Relaxed point defects in La2CdNiO6 (P21/c)

Each is one defect in a periodic cell, named by the atoms that it adds and removes. Nearby atoms may have rearranged, and its site needn't be the most stable one. Unless it was free, the lattice is the bulk crystal's, which may come from another functional.

One O vacancy (Cd8La16Ni8O47, charge +2), loosely relaxed in r2SCAN:
79
Lattice="-11.1789 0 -0.0473 -5.5341 5.7174 7.9233 5.5341 5.7174 -7.9233" pbc="T T T"
Cd -5.646 5.713 -7.945
La 2.693 5.434 -5.962
La -2.832 5.361 -5.871
O -0.514 5.906 -5.787
O -6.115 5.992 -5.834
O -4.608 4.164 -4.409
O 0.976 4.165 -4.393
O -4.086 6.795 -4.416
O 1.519 6.755 -4.294
Ni -5.608 5.748 -4.025
Ni -0.023 5.716 -3.975
Cd -8.436 2.888 -3.937
Cd 2.709 8.587 -3.902
O -7.149 4.684 -3.673
O -1.596 4.681 -3.687
O -6.614 7.319 -3.608
O -1.023 7.266 -3.554
O 0.484 5.511 -2.166
O -5.098 5.574 -2.215
La -5.595 3.114 -2.067
La -8.352 6.067 -2.087
La -0.147 3.118 -1.988
La -2.735 5.997 -1.968
La -5.6 8.841 -1.979
La -0.137 8.861 -1.982
O -9.012 2.561 -1.753
O -3.266 2.682 -1.835
O -8.982 8.443 -1.799
O -3.246 8.418 -1.837
O -6.97 1.741 -0.468
O -7.357 4.408 -0.523
O -7.356 10.123 -0.49
O -1.773 4.406 -0.398
O -6.908 7.488 -0.446
O -1.767 10.118 -0.4
O -1.259 1.781 -0.317
O -1.263 7.492 -0.319
Ni -8.322 2.945 -0.089
Cd -11.122 5.695 -0.057
Cd -5.611 0.007 -0.027
Ni -2.816 2.857 -0.018
Cd -5.601 5.738 -0.046
Ni -8.38 8.598 -0.021
Ni -2.785 8.573 -0.007
O -4.358 3.916 0.257
O -4.314 9.645 0.309
O -3.833 1.307 0.388
O -9.903 3.803 0.363
O -3.824 7.028 0.368
O -9.413 7.059 0.445
O -9.832 9.752 0.433
O -7.825 2.983 1.699
O -2.423 3.046 1.816
O -7.786 8.743 1.767
O -2.32 8.719 1.818
La -2.853 5.483 1.934
La -11.127 8.273 1.944
La -5.443 2.595 1.975
La -8.417 5.466 1.99
La -5.459 8.285 1.973
La -11.302 2.743 2.085
O -11.647 5.791 2.102
O -6.067 5.869 2.145
O -10.063 4.188 3.542
O -4.54 4.191 3.547
O -9.649 6.804 3.562
O -4.025 6.781 3.611
Cd -8.325 2.83 3.888
Ni -11.129 5.706 3.913
Cd -8.343 8.538 3.916
Ni -5.555 5.722 3.965
O -12.603 4.565 4.215
O -7.076 4.648 4.309
O -12.189 7.254 4.292
O -6.577 7.252 4.378
O -10.655 5.579 5.731
O -5.017 5.561 5.803
La -13.823 5.898 5.771
La -8.297 5.964 5.938

One O vacancy (Cd8La16Ni8O47, charge +1, atomic moments summing to 0.9 μB), loosely relaxed in r2SCAN:
79
Lattice="-11.1789 0 -0.0473 -5.5341 5.7174 7.9233 5.5341 5.7174 -7.9233" pbc="T T T"
Cd -5.644 5.72 -7.953
La 2.692 5.434 -5.955
La -2.831 5.382 -5.877
O -0.518 5.903 -5.779
O -6.118 5.99 -5.842
O -4.595 4.176 -4.426
O 0.982 4.166 -4.404
O -4.088 6.802 -4.425
O 1.512 6.765 -4.31
Ni -0.017 5.713 -3.971
Ni -5.599 5.751 -4.032
Cd -8.436 2.886 -3.934
Cd 2.707 8.587 -3.901
O -7.138 4.679 -3.682
O -1.588 4.674 -3.676
O -6.616 7.317 -3.603
O -1.018 7.257 -3.529
O 0.504 5.505 -2.166
O -5.073 5.6 -2.232
La -0.126 3.119 -1.977
La -5.658 3.158 -2.014
La -8.316 6.038 -2.04
La -2.736 5.993 -1.978
La -5.597 8.841 -1.989
La -0.126 8.863 -1.976
O -9.037 2.522 -1.782
O -3.297 2.684 -1.831
O -8.97 8.448 -1.796
O -3.244 8.421 -1.834
O -7.338 4.495 -0.553
O -6.966 1.707 -0.479
O -7.368 10.141 -0.48
O -1.788 4.414 -0.393
O -6.882 7.543 -0.424
O -1.772 10.124 -0.4
O -1.264 1.78 -0.323
O -1.256 7.495 -0.315
Ni -8.361 2.892 -0.081
Cd -11.116 5.69 -0.061
Cd -5.607 0.009 -0.028
Ni -2.823 2.856 -0.018
Cd -5.607 5.744 -0.043
Ni -8.376 8.615 -0.016
Ni -2.783 8.573 -0.004
O -4.359 3.913 0.26
O -4.314 9.644 0.313
O -3.828 1.3 0.389
O -9.955 3.78 0.374
O -3.82 7.026 0.371
O -9.405 7.064 0.444
O -9.845 9.75 0.433
O -7.827 2.948 1.725
O -2.424 3.04 1.817
O -2.313 8.72 1.82
O -7.791 8.767 1.777
La -8.412 5.405 1.928
La -2.857 5.468 1.941
La -5.475 2.592 1.964
La -11.12 8.27 1.954
La -5.469 8.287 1.976
La -11.298 2.739 2.07
O -11.655 5.799 2.098
O -6.075 5.872 2.155
O -10.065 4.183 3.531
O -4.545 4.187 3.536
O -9.629 6.782 3.537
O -4.03 6.781 3.591
Cd -8.321 2.827 3.891
Ni -11.121 5.704 3.905
Cd -8.352 8.538 3.928
Ni -5.557 5.721 3.966
O -12.605 4.571 4.214
O -7.07 4.645 4.325
O -12.169 7.263 4.294
O -6.575 7.254 4.389
O -10.641 5.56 5.72
O -5.008 5.551 5.802
La -13.816 5.92 5.774
La -8.297 5.977 5.936

One La vacancy (Cd8La15Ni8O48, charge -3), loosely relaxed in r2SCAN:
79
Lattice="-11.1789 0 -0.0473 -5.5341 5.7174 7.9233 5.5341 5.7174 -7.9233" pbc="T T T"
La -2.899 5.461 -5.97
La 2.692 5.441 -5.854
O -6.124 5.864 -5.835
O -0.59 5.898 -5.83
O 1.339 6.848 -4.495
O -4.577 4.163 -4.411
O 0.943 4.173 -4.407
O -4.048 6.775 -4.376
Cd -2.831 2.847 -3.952
Cd -8.439 2.89 -3.966
Ni -5.583 5.72 -4.032
Ni -0.095 5.738 -4.01
Cd -8.411 8.315 -3.859
O -7.073 4.6 -3.755
O -1.608 4.665 -3.67
O -6.451 7.373 -3.745
O -1.088 7.293 -3.58
O -5.033 5.593 -2.22
O 0.283 5.566 -2.205
La 0 3.221 -1.987
La -5.814 3.26 -2.031
La -2.687 5.98 -1.97
La -5.718 8.778 -2.002
La -0.019 8.813 -1.997
O -8.898 2.568 -1.837
O -3.395 2.709 -1.807
O -3.363 8.381 -1.8
O -8.897 8.715 -1.777
O -1.782 10.107 -0.463
O -6.871 1.738 -0.406
O -1.284 1.808 -0.421
O -7.311 4.307 -0.372
O -1.744 4.403 -0.374
O -1.277 7.502 -0.376
O -7.371 10.201 -0.374
O -6.763 7.681 -0.211
Cd -11.019 5.786 -0.116
Cd -5.692 5.766 -0.117
Ni -8.379 2.81 -0.032
Ni -2.805 2.857 -0.01
Ni -2.801 8.564 0
Ni -8.378 8.651 0.032
O -9.905 3.899 0.304
O -9.443 1.291 0.391
O -3.792 1.287 0.396
O -4.304 3.962 0.351
O -3.815 6.999 0.422
O -4.291 9.649 0.392
O -9.91 9.688 0.407
O -9.428 7.157 0.542
O -7.891 2.964 1.783
O -2.315 2.957 1.824
O -2.282 8.736 1.804
O -7.839 8.785 1.835
La -11.125 2.575 1.939
La -5.524 2.611 1.935
La -8.43 5.418 1.851
La -2.839 5.359 1.99
La -11.121 8.318 2.006
La -5.507 8.262 1.971
O -6.078 5.821 2.136
O -11.662 5.866 2.085
O -10.099 4.182 3.417
O -4.52 4.133 3.568
O -9.609 6.755 3.571
O -4.023 6.756 3.589
Ni -11.136 5.681 3.899
Cd -8.388 2.877 3.963
Ni -5.554 5.696 3.951
O -12.657 4.573 4.229
O -7.077 4.641 4.322
O -12.167 7.226 4.348
O -6.552 7.278 4.375
O -10.606 5.445 5.703
O -5.053 5.536 5.757
La -13.878 5.888 5.871
La -8.28 6.018 5.923
Cd -11.082 5.712 7.873
Cd -5.56 5.723 7.903

One La vacancy (Cd8La15Ni8O48, charge -2, atomic moments summing to 0.9 μB), loosely relaxed in r2SCAN:
79
Lattice="-11.1789 0 -0.0473 -5.5341 5.7174 7.9233 5.5341 5.7174 -7.9233" pbc="T T T"
La -2.886 5.456 -5.979
La 2.64 5.454 -5.92
O -6.157 5.87 -5.798
O -0.58 5.896 -5.836
O 1.349 6.84 -4.486
O -4.633 4.145 -4.38
O 0.96 4.176 -4.416
O -4.061 6.758 -4.365
Cd -2.833 2.851 -3.967
Ni -0.091 5.73 -4.018
Ni -5.593 5.752 -3.988
Cd -2.852 8.587 -3.969
Cd 2.74 2.877 -3.922
Cd -8.408 8.324 -3.858
O -7.052 4.648 -3.682
O -1.608 4.659 -3.676
O -6.448 7.388 -3.713
O -1.088 7.287 -3.592
O -5.02 5.575 -2.2
O 0.288 5.562 -2.217
La -5.718 3.168 -1.991
La -0.018 3.211 -1.993
La -2.666 5.984 -1.959
La -5.714 8.798 -1.98
La -0.025 8.811 -1.991
O -8.914 2.561 -1.848
O -3.352 2.713 -1.814
O -3.353 8.383 -1.794
O -8.897 8.725 -1.782
O -1.779 10.111 -0.455
O -6.88 1.743 -0.409
O -1.286 1.8 -0.401
O -7.326 4.292 -0.416
O -1.739 4.402 -0.363
O -1.273 7.501 -0.363
O -7.374 10.2 -0.376
O -6.771 7.67 -0.217
Ni -8.393 2.812 -0.052
Cd -11.021 5.775 -0.127
Cd -5.686 5.773 -0.115
Cd -0.027 0.001 0.001
Ni -2.801 2.858 -0.01
Ni -8.375 8.645 0.022
Ni -2.795 8.57 0.005
O -9.908 3.901 0.293
O -4.312 3.96 0.342
O -9.443 1.302 0.395
O -3.81 1.298 0.373
O -3.811 7.011 0.433
O -9.902 9.694 0.402
O -4.289 9.656 0.384
O -9.425 7.149 0.521
O -7.889 2.984 1.764
O -2.328 2.952 1.828
O -7.849 8.783 1.827
O -2.263 8.754 1.82
La -11.136 2.602 1.937
La -5.522 2.607 1.949
La -8.441 5.428 1.868
La -2.836 5.367 1.992
La -11.103 8.286 1.961
La -5.506 8.265 1.971
O -6.079 5.81 2.124
O -11.654 5.857 2.083
O -10.095 4.187 3.43
O -4.516 4.133 3.576
O -9.614 6.765 3.568
O -4.032 6.755 3.588
Ni -11.139 5.688 3.898
Ni -5.558 5.689 3.947
O -12.653 4.578 4.226
O -7.078 4.629 4.309
O -12.165 7.245 4.345
O -6.562 7.272 4.358
O -10.603 5.474 5.703
O -5.071 5.538 5.759
La -13.892 5.878 5.861
La -8.257 6.001 5.912
Cd -11.099 5.716 7.868

One Cd vacancy (Cd7La16Ni8O48, charge -2), loosely relaxed in r2SCAN:
79
Lattice="-11.1789 0 -0.0473 -5.5341 5.7174 7.9233 5.5341 5.7174 -7.9233" pbc="T T T"
La -3.036 5.404 -6.096
La 2.844 5.439 -6.016
O -6.023 5.767 -5.808
O -0.642 5.878 -5.77
O -4.584 4.136 -4.403
O 0.995 4.167 -4.443
O -4.063 6.763 -4.371
O 1.514 6.754 -4.391
Cd -2.822 2.86 -3.987
Cd 2.766 2.86 -3.963
Ni -5.586 5.691 -4.003
Ni -0.019 5.703 -3.979
O -7.107 4.631 -3.637
O -1.512 4.618 -3.562
O -6.62 7.245 -3.609
O -0.991 7.293 -3.495
O -5.05 5.536 -2.185
O 0.538 5.49 -2.178
La -5.663 8.892 -2.066
La -5.656 3.129 -2.007
La -0.059 3.08 -1.953
La -8.331 5.998 -2.046
La -2.716 6.005 -2.018
O -8.882 2.71 -1.852
O -8.927 8.42 -1.866
La -0.093 9.039 -1.855
O -3.304 2.715 -1.797
O -3.333 8.389 -1.815
O -7.368 4.431 -0.487
O -6.85 7.521 -0.456
O -7.384 10.139 -0.466
O -6.833 1.812 -0.374
O -1.789 4.43 -0.405
O -1.272 7.519 -0.354
O -1.813 10.102 -0.362
O -1.285 1.816 -0.31
Ni -8.388 8.566 -0.065
Cd -5.588 0.001 -0.025
Ni -8.36 2.869 -0.043
Ni -2.789 2.871 0.014
Cd -5.589 5.717 -0.023
Cd 0.002 5.718 -0.003
Ni -2.817 8.567 -0.007
O -9.36 1.332 0.314
O -9.904 3.917 0.304
O -9.89 9.622 0.258
O -4.344 9.624 0.327
O -3.792 1.297 0.416
O -4.331 3.912 0.404
O -9.389 7.009 0.354
O -3.812 7.007 0.435
O -7.873 8.722 1.746
La -11.083 2.392 1.8
O -7.845 3.047 1.766
O -2.249 3.017 1.815
O -2.293 8.726 1.803
La -11.11 8.36 1.904
La -5.513 2.542 2.018
La -8.462 5.433 1.963
La -2.859 5.438 1.992
La -5.521 8.309 1.96
O -11.719 5.947 2.126
O -6.134 5.904 2.135
O -10.187 4.143 3.442
O -9.667 6.818 3.51
O -4.56 4.191 3.559
O -4.072 6.806 3.586
Cd -8.355 2.858 3.937
Ni -11.16 5.733 3.927
Cd -2.769 2.857 3.958
Ni -5.593 5.746 3.953
O -12.694 4.681 4.342
O -7.116 4.673 4.321
O -12.177 7.266 4.394
O -6.594 7.302 4.355
O -10.536 5.556 5.718
O -5.155 5.666 5.758
La -14.027 5.999 5.972
La -8.137 6.031 6.05

One Ni vacancy (Cd8La16Ni7O48, charge -4), loosely relaxed in r2SCAN:
79
Lattice="-11.1789 0 -0.0473 -5.5341 5.7174 7.9233 5.5341 5.7174 -7.9233" pbc="T T T"
Cd -0.135 5.684 -7.87
O -5.978 5.753 -6.062
La 2.934 5.403 -5.935
La -3.122 5.389 -5.744
O -0.699 5.895 -5.745
O 0.809 4.089 -4.4
O 1.54 6.701 -4.435
O -4.439 3.887 -4.332
O -3.919 6.936 -4.212
Ni -0.026 5.717 -3.973
Cd 2.604 2.809 -3.894
O -7.311 4.498 -3.785
O -6.792 7.547 -3.663
O -1.592 4.734 -3.512
O -0.861 7.346 -3.547
La -8.104 6.045 -2.252
La -5.642 3.372 -2.211
O 0.648 5.541 -2.201
La -5.609 8.739 -2.089
La -2.986 6.035 -2.014
La -0.165 3.24 -1.933
O -5.252 5.681 -1.933
La -0.129 8.831 -1.886
O -9.075 2.541 -1.766
O -3.296 2.727 -1.821
O -9.019 8.345 -1.798
O -3.223 8.483 -1.834
O -7.514 4.426 -0.59
O -7.317 10.027 -0.601
O -6.801 1.872 -0.488
O -1.293 1.783 -0.38
O -1.797 4.462 -0.399
O -6.897 7.481 -0.422
O -1.716 10.114 -0.366
O -1.316 7.45 -0.317
Cd -11.097 5.751 -0.124
Ni -8.383 2.859 -0.036
Ni -2.793 2.858 -0.013
Ni -8.382 8.576 -0.036
Ni -2.793 8.576 -0.012
Cd -5.739 5.61 0.174
O -3.871 7.038 0.341
O -4.272 9.701 0.293
O -3.79 1.255 0.373
O -9.965 3.846 0.416
O -4.293 3.933 0.356
O -9.868 9.671 0.351
O -9.253 1.292 0.519
O -9.449 7.125 0.529
O -7.691 3.176 1.695
O -7.745 8.806 1.726
O -2.29 2.989 1.796
O -2.364 8.67 1.809
La -5.423 2.478 1.909
La -8.632 5.405 1.927
La -2.721 5.458 1.883
La -5.457 8.32 1.864
La -11.157 8.413 2.017
La -11.123 2.347 2.142
O -11.519 5.952 2.087
O -6.326 6.006 2.244
O -4.602 4.231 3.308
O -4.1 6.785 3.411
O -10.173 4.115 3.575
O -9.521 6.639 3.747
Cd -8.191 2.909 3.87
Ni -11.15 5.718 3.926
Ni -5.559 5.717 3.949
Cd -8.186 8.44 3.892
Cd -2.934 2.994 4.006
O -12.778 4.796 4.105
O -12.126 7.321 4.278
O -7.019 4.65 4.487
O -6.518 7.203 4.591
O -4.795 5.427 5.655
O -10.781 5.484 5.765
La -13.668 6.03 5.924
La -8.399 5.975 6.015
Cd -16.56 5.824 7.677

One Ni vacancy (Cd8La16Ni7O48, charge -3, atomic moments summing to 0.9 μB), loosely relaxed in r2SCAN:
79
Lattice="-11.1789 0 -0.0473 -5.5341 5.7174 7.9233 5.5341 5.7174 -7.9233" pbc="T T T"
Cd -0.14 5.683 -7.872
La 2.903 5.412 -5.953
O -5.98 5.75 -6.038
La -3.114 5.379 -5.761
O -0.696 5.898 -5.745
O 0.846 4.116 -4.417
O 1.527 6.718 -4.429
O -4.429 3.892 -4.334
O -3.941 6.945 -4.191
Ni -0.026 5.717 -3.974
O -7.29 4.49 -3.805
O -6.801 7.544 -3.661
O -1.579 4.716 -3.518
O -0.898 7.319 -3.531
La -5.616 3.345 -2.197
O 0.645 5.536 -2.203
La -8.115 6.057 -2.235
La -5.61 8.741 -2.089
O -5.25 5.683 -1.956
La -2.956 6.023 -1.995
La -0.161 3.227 -1.925
La -0.133 8.833 -1.884
O -9.061 2.551 -1.777
O -3.275 2.723 -1.823
O -9.025 8.347 -1.795
O -3.219 8.478 -1.835
O -7.496 4.417 -0.595
O -7.318 10.026 -0.6
O -6.805 1.867 -0.483
O -1.289 1.775 -0.355
O -1.786 4.454 -0.391
O -6.9 7.477 -0.429
O -1.715 10.116 -0.36
O -1.319 7.446 -0.317
Cd -11.091 5.752 -0.124
Ni -8.383 2.859 -0.036
Ni -2.793 2.858 -0.012
Ni -8.382 8.576 -0.036
Ni -2.793 8.576 -0.012
Cd -5.733 5.619 0.16
O -4.296 3.941 0.331
O -3.871 7.036 0.335
O -4.267 9.706 0.293
O -3.8 1.263 0.368
O -9.96 3.851 0.411
O -9.865 9.675 0.358
O -9.271 1.301 0.523
O -9.447 7.126 0.528
O -7.704 3.167 1.705
O -7.739 8.805 1.723
O -2.311 2.994 1.799
O -2.367 8.674 1.811
La -5.426 2.491 1.901
La -8.622 5.412 1.929
La -2.722 5.465 1.891
La -5.452 8.317 1.861
La -11.155 8.411 2.017
La -11.149 2.374 2.125
O -11.515 5.942 2.088
O -6.312 6.007 2.237
O -4.601 4.235 3.308
O -4.098 6.793 3.425
O -10.169 4.11 3.577
O -9.527 6.643 3.747
Cd -8.199 2.908 3.875
Ni -11.15 5.718 3.926
Ni -5.56 5.717 3.95
Cd -8.183 8.434 3.888
Cd -2.937 3 4.011
Cd -2.922 8.526 4.023
O -12.773 4.792 4.105
O -12.131 7.325 4.275
O -7.023 4.642 4.474
O -6.52 7.199 4.592
O -4.809 5.428 5.663
O -10.785 5.493 5.764
La -13.678 6.024 5.922
La -8.4 5.971 6.009
Cd -16.566 5.815 7.692

One interstitial O atom (Cd8La16Ni8O49, charge -2), loosely relaxed in r2SCAN:
81
Lattice="-11.1789 0 -0.0473 -5.5341 5.7174 7.9233 5.5341 5.7174 -7.9233" pbc="T T T"
Cd -0.181 5.705 -7.907
Cd 5.515 5.705 -7.903
La -3.067 5.441 -6.02
La 2.755 5.403 -5.941
O -6.054 6.015 -5.786
O -0.64 5.878 -5.748
O -4.689 4.138 -4.385
O 0.949 4.179 -4.426
O 1.506 6.75 -4.362
O -4.067 6.724 -4.066
Cd -2.821 2.943 -4.007
Ni -5.638 5.729 -3.966
Ni -0.049 5.708 -3.968
Cd 2.707 8.599 -3.92
Cd -8.513 2.906 -3.813
O -7.237 4.705 -3.829
O -6.629 7.313 -3.587
O -1.538 4.654 -3.527
O -1.028 7.265 -3.522
O -5.184 5.484 -2.162
O 0.526 5.51 -2.179
La -8.329 6.029 -2.089
La -5.612 3.044 -2.042
La -0.139 3.105 -1.976
La -2.83 6.035 -1.997
La -5.574 8.833 -2.016
O -9.044 8.418 -1.852
O -3.167 8.511 -1.878
La -0.21 8.867 -1.948
O -3.222 2.679 -1.822
O -9.081 2.585 -1.651
O -7.336 4.33 -0.888
O -7.279 9.962 -0.565
O -6.914 7.452 -0.491
O -1.758 4.417 -0.379
O -1.227 1.824 -0.263
O -1.323 7.474 -0.284
O -1.793 10.146 -0.309
O -6.735 1.929 -0.233
O -9.173 0.409 -0.096
Ni -8.428 8.514 -0.065
Ni -2.78 2.868 -0.006
Cd -5.758 5.599 0.025
Cd 0.021 5.721 -0.033
Ni -2.83 8.576 -0.019
Ni -8.23 3.059 0.155
O -4.334 9.675 0.245
O -4.288 3.964 0.267
O -9.401 6.978 0.347
O -3.906 7.032 0.267
O -3.784 1.264 0.352
O -10.05 9.415 0.364
O -9.742 4.141 0.513
O -8.986 2.059 1.608
O -7.275 3.741 1.577
O -7.862 8.632 1.741
O -2.418 3.066 1.824
O -2.453 8.653 1.847
La -5.332 2.51 1.915
La -2.899 5.524 1.926
La -5.497 8.367 1.904
La -11.255 8.274 1.977
La -11.176 2.788 2.058
La -8.449 5.7 2.083
O -11.676 5.827 2.128
O -6.064 6.09 2.139
O -4.543 4.251 3.464
Cd -8.241 2.822 3.614
O -10.017 4.265 3.62
O -4.085 6.831 3.612
O -9.749 6.941 3.676
Ni -5.606 5.751 3.941
Ni -11.174 5.735 3.957
O -12.564 4.512 4.228
O -7.117 4.67 4.302
O -12.278 7.262 4.315
O -6.668 7.252 4.406
O -5.159 5.519 5.719
O -10.699 5.643 5.772
La -13.924 5.905 5.831
La -8.328 5.954 5.952

One interstitial O atom (Cd8La16Ni8O49, charge -1, atomic moments summing to 0.9 μB), loosely relaxed in r2SCAN:
81
Lattice="-11.1789 0 -0.0473 -5.5341 5.7174 7.9233 5.5341 5.7174 -7.9233" pbc="T T T"
Cd -0.171 5.717 -7.916
Cd 5.486 5.701 -7.884
La -3.008 5.37 -5.959
La 2.733 5.426 -5.93
O -0.628 5.886 -5.754
O -6.095 6.015 -5.781
O -4.67 4.147 -4.39
O 0.959 4.181 -4.417
O 1.49 6.765 -4.352
O -4.036 6.739 -4.149
Cd -2.822 2.894 -3.993
Ni -5.628 5.748 -3.978
Ni -0.049 5.711 -3.968
Cd 2.701 8.594 -3.907
Cd -8.489 2.912 -3.846
O -7.206 4.71 -3.766
O -1.549 4.644 -3.56
O -6.62 7.324 -3.593
O -1.042 7.257 -3.517
O -5.152 5.531 -2.176
O 0.509 5.511 -2.178
La -8.344 6.028 -2.056
La -5.618 3.096 -2.025
La -0.127 3.112 -1.966
La -2.804 6.031 -1.995
La -5.591 8.843 -2.005
La -0.176 8.882 -1.959
O -3.189 8.503 -1.869
O -3.244 2.678 -1.822
O -9.031 8.405 -1.837
O -9.021 2.628 -1.654
O -7.31 4.396 -0.755
O -7.312 9.999 -0.56
O -6.909 7.475 -0.481
O -1.766 4.419 -0.386
O -1.232 1.833 -0.27
O -6.77 1.92 -0.284
O -1.307 7.501 -0.296
O -1.808 10.154 -0.332
Ni -8.424 8.526 -0.054
O -9.184 0.403 -0.044
Ni -2.792 2.868 -0.011
Cd -5.682 5.676 0.005
Cd 0.016 5.736 -0.034
Ni -2.825 8.586 -0.014
Ni -8.262 3.057 0.105
O -4.307 3.953 0.263
O -3.875 7.04 0.3
O -4.344 9.668 0.269
O -3.793 1.269 0.36
O -9.406 6.997 0.373
O -10.016 9.454 0.375
O -9.761 4.148 0.492
O -9.139 1.911 1.248
O -7.46 3.542 1.709
O -2.427 3.063 1.822
O -7.846 8.648 1.754
O -2.418 8.682 1.845
La -5.361 2.546 1.926
La -2.904 5.51 1.937
La -5.493 8.342 1.932
La -11.236 2.794 2.034
La -8.411 5.662 2.042
La -11.217 8.266 1.968
O -11.684 5.814 2.119
O -6.051 6.034 2.141
O -4.538 4.241 3.483
O -10.047 4.222 3.591
O -4.059 6.828 3.626
O -9.719 6.889 3.639
Cd -8.275 2.826 3.699
Ni -11.166 5.724 3.94
Ni -5.584 5.747 3.958
O -12.592 4.538 4.22
O -7.096 4.674 4.325
O -12.245 7.267 4.308
O -6.635 7.256 4.413
O -5.105 5.538 5.736
O -10.697 5.618 5.757
La -13.878 5.938 5.801
La -8.337 5.964 5.952

One interstitial La atom (Cd8La17Ni8O48, charge +3), loosely relaxed in r2SCAN:
81
Lattice="-11.1789 0 -0.0473 -5.5341 5.7174 7.9233 5.5341 5.7174 -7.9233" pbc="T T T"
La -2.959 5.36 -6.012
La 2.874 5.419 -5.901
O -5.885 5.676 -5.854
O -0.548 5.605 -5.768
O -4.381 4.098 -4.356
O 1.192 4.238 -4.349
O -3.963 6.698 -4.267
O 1.494 6.778 -4.337
Ni -5.485 5.589 -4.017
Ni 0.045 5.625 -3.97
Cd -2.865 8.595 -3.951
O -7.026 4.541 -3.766
O -1.306 4.334 -3.648
O -1.084 7.146 -3.64
O -6.535 7.164 -3.622
La -6.157 9.22 -2.402
La -2.564 5.67 -2.26
O -5.001 5.261 -2.227
O 0.5 5.577 -2.172
La -8.284 5.942 -2.158
La -5.55 2.959 -2.021
O -8.77 8.371 -1.953
La -0.096 8.648 -1.878
O -3.206 2.571 -1.762
O -8.908 2.653 -1.783
La -0.055 3.06 -1.786
O -3.608 8.646 -1.743
Cd -4.98 7.057 -1.259
O -7.388 4.358 -0.59
O -1.596 7.279 -0.534
O -1.784 4.346 -0.399
O -7.333 10.069 -0.448
O -6.939 7.286 -0.323
O -1.665 9.954 -0.32
O -6.841 1.79 -0.241
O -1.211 1.737 -0.078
Cd -0.072 5.738 -0.062
Ni -8.389 8.53 -0.079
Ni -8.373 2.898 0.006
Cd -5.574 11.34 0.007
Ni -2.781 2.791 0.061
Ni -2.859 8.55 0.059
O -9.847 9.659 0.228
O -4.308 3.812 0.251
O -9.958 3.915 0.344
O -9.563 7.116 0.299
O -9.385 1.347 0.444
O -3.783 1.227 0.459
O -4.134 9.79 0.563
O -4.062 7.094 0.65
La -5.886 5.243 0.838
O -7.971 8.712 1.748
O -7.737 3.318 1.772
O -2.239 8.556 1.812
O -2.28 3.097 1.861
La -5.537 2.246 2.006
La -11.148 2.429 1.955
La -8.916 5.504 1.99
La -2.689 5.626 1.961
La -11.072 8.485 1.983
O -11.538 6.016 2.069
La -5.557 8.558 2.053
O -6.709 6.318 2.635
O -4.82 4.359 3.031
O -10.295 4.187 3.563
O -4.28 6.888 3.565
O -9.75 6.854 3.72
Cd -3.126 3.061 3.866
Ni -11.267 5.839 3.905
Cd -8.159 8.286 3.954
Cd -2.811 8.531 3.997
O -12.919 4.849 4.099
Ni -5.697 5.705 4.087
O -12.236 7.346 4.256
O -7.036 4.468 4.63
O -6.61 7 5.017
O -4.789 5.203 5.645
O -10.897 5.749 5.748
La -13.864 6.095 6.025
La -8.406 5.784 6.1
Cd -5.471 5.698 7.736

One interstitial Cd atom (Cd9La16Ni8O48, charge +2), loosely relaxed in r2SCAN:
81
Lattice="-11.1789 0 -0.0473 -5.5341 5.7174 7.9233 5.5341 5.7174 -7.9233" pbc="T T T"
La -2.926 5.418 -6.05
La 2.779 5.408 -5.953
O -6.071 5.817 -5.867
O -0.492 5.608 -5.777
O -4.476 4.189 -4.529
O -4.062 6.799 -4.446
O 1.112 4.15 -4.282
O 1.523 6.712 -4.3
Ni -5.546 5.675 -4.078
Ni 0.029 5.609 -3.949
Cd -2.863 8.58 -3.943
O -7.045 4.59 -3.697
O -1.062 7.181 -3.65
O -1.397 4.454 -3.63
O -6.618 7.222 -3.628
O -4.913 5.349 -2.37
La -2.538 5.841 -2.154
La -5.858 9.009 -2.188
O 0.455 5.559 -2.14
La -8.331 5.956 -2.081
La -5.624 3.072 -1.98
La -0.135 8.792 -1.974
La -0.027 3.093 -1.865
O -8.963 8.389 -1.889
O -8.869 2.697 -1.81
O -3.265 2.698 -1.795
O -3.577 8.197 -1.714
Cd -5.114 6.514 -0.706
O -7.339 4.369 -0.588
O -6.976 7.465 -0.523
O -1.779 10.038 -0.487
O -7.403 10.11 -0.503
O -1.757 4.375 -0.385
O -1.402 7.414 -0.443
O -6.846 1.774 -0.283
O -1.274 1.777 -0.229
Ni -8.433 8.572 -0.083
Ni -8.354 2.884 -0.012
Ni -2.801 2.851 0.02
Cd -0.038 5.736 0.007
Ni -2.834 8.557 0.029
Cd -5.608 11.365 -0.037
O -4.31 3.968 0.251
O -9.914 9.655 0.27
O -3.823 1.276 0.406
O -9.412 1.361 0.394
O -9.896 3.951 0.353
O -9.485 7.069 0.373
O -4.256 9.702 0.429
O -3.844 7.163 0.787
Cd -6.062 4.792 1.077
O -7.92 8.747 1.728
O -2.342 3.008 1.841
O -7.716 3.197 1.775
O -2.197 8.791 1.782
La -11.148 2.527 1.929
La -11.095 8.385 1.939
La -2.822 5.447 2.038
La -8.789 5.505 2.047
La -5.432 2.203 2.062
O -11.637 5.935 2.127
La -5.558 8.469 2.073
O -6.479 6.258 2.447
O -4.747 4.222 3.293
O -10.226 4.167 3.554
O -4.143 6.806 3.663
O -9.74 6.864 3.679
Ni -11.234 5.767 3.942
Cd -13.924 8.537 3.904
Cd -8.311 8.499 3.933
Cd -2.885 2.889 3.959
Ni -5.675 5.746 4.052
O -12.785 4.698 4.224
O -12.233 7.263 4.368
O -7.157 4.615 4.46
O -6.63 7.2 4.714
O -4.969 5.402 5.744
O -10.729 5.619 5.742
La -13.9 6.047 5.941
La -8.337 5.988 6.023
Cd -5.538 5.701 7.852
